Relaxed surfaces of Si4C2N2O (Pnma)

Miller indices refer to the conventional cell with roughly a = 13.3 Å, b = 3.0 Å, c = 9.9 Å. A slab's termination, or an adsorbate's site, needn't be the most stable one. Unless it was free, the lattice is the bulk crystal's, which may come from another functional.

A (100) slab (8 C, 8 N, 4 O and 16 Si atoms), relaxed in r2SCAN:
36
Lattice="2.9838 0 0 0 9.8221 0 0 0 28.194" pbc="T T F"
O 0.746 0.091 7.89
N 0.746 6.682 8.77
Si 0.746 8.459 8.824
Si 2.238 0.824 9.131
N 2.238 4.297 9.501
Si 2.238 6.049 9.494
C 2.238 8.897 9.703
C 0.746 1.697 9.935
Si 0.746 3.554 10.142
C 2.238 6.554 11.365
Si 2.238 8.398 11.453
Si 0.746 1.025 11.8
C 0.746 4.015 12.013
N 0.746 9.121 12.056
Si 0.746 5.859 12.197
N 2.238 1.621 12.467
Si 2.238 3.317 12.819
O 0.746 6.269 13.774
O 2.238 3.553 14.42
Si 0.746 6.505 15.375
N 0.746 8.201 15.728
Si 2.238 3.963 15.997
N 2.238 0.701 16.138
C 2.238 5.807 16.181
Si 2.238 8.797 16.394
Si 0.746 1.424 16.741
C 0.746 3.268 16.829
Si 2.238 6.268 18.052
C 2.238 8.126 18.259
C 0.746 0.925 18.491
Si 0.746 3.774 18.7
N 0.746 5.525 18.693
Si 0.746 8.998 19.063
Si 2.238 1.363 19.37
N 2.238 3.14 19.424
O 2.238 9.731 20.304

A (100) slab (16 C, 16 N, 8 O and 32 Si atoms), relaxed in r2SCAN:
72
Lattice="5.9676 0 0 0 9.8221 0 0 0 28.194" pbc="T T F"
O 2.219 8.105 7.216
O 3.622 1.069 7.946
Si 0.982 8.135 8.42
Si 3.506 8.127 8.373
N 0.762 6.425 8.775
N 3.718 6.422 8.753
C 5.224 8.848 8.901
Si 4.973 0.896 9.075
Si 2.443 0.922 9.222
N 5.207 4.14 9.544
Si 2.247 5.825 9.486
Si 5.217 5.878 9.463
C 2.268 8.92 9.493
N 2.259 4.101 9.562
C 0.721 1.594 9.793
Si 0.736 3.426 10.151
C 3.765 1.608 10.297
Si 3.746 3.444 10.275
Si 5.22 8.336 11.097
Si 2.247 8.351 11.207
C 2.241 6.492 11.285
C 5.221 6.496 11.259
Si 0.734 0.951 11.794
N 0.707 9.041 11.776
N 3.775 9.014 11.846
Si 3.752 0.927 11.97
C 0.746 3.939 12.035
C 3.735 3.971 12.098
Si 0.748 5.828 12.142
Si 3.731 5.843 12.162
N 2.203 1.51 12.581
N 5.269 1.52 12.611
Si 2.228 3.249 12.888
Si 5.236 3.25 12.887
O 0.747 6.279 13.71
O 3.728 6.313 13.714
O 2.236 3.543 14.484
O 5.223 3.509 14.48
Si 0.756 6.573 15.306
Si 3.715 6.572 15.307
N 0.781 8.312 15.613
N 3.683 8.302 15.583
Si 5.221 3.979 16.032
Si 2.236 3.994 16.053
C 5.217 5.851 16.096
C 2.238 5.884 16.159
Si 5.2 8.895 16.224
N 5.177 0.808 16.348
N 2.277 0.781 16.418
Si 2.25 8.872 16.4
C 0.743 3.331 16.909
C 3.731 3.326 16.935
Si 0.737 1.471 16.987
Si 3.731 1.486 17.098
Si 5.205 6.378 17.919
C 5.187 8.214 17.897
Si 2.248 6.396 18.043
C 2.263 8.228 18.401
N 0.725 5.721 18.632
C 0.716 0.902 18.701
Si 3.734 3.944 18.731
Si 0.737 3.997 18.708
N 3.745 5.682 18.65
Si 0.541 8.9 18.972
Si 3.978 8.926 19.119
C 3.727 0.974 19.293
N 2.222 3.397 19.419
N 5.234 3.4 19.441
Si 2.002 1.687 19.774
Si 5.446 1.695 19.821
O 5.329 8.753 20.248
O 0.765 1.718 20.978
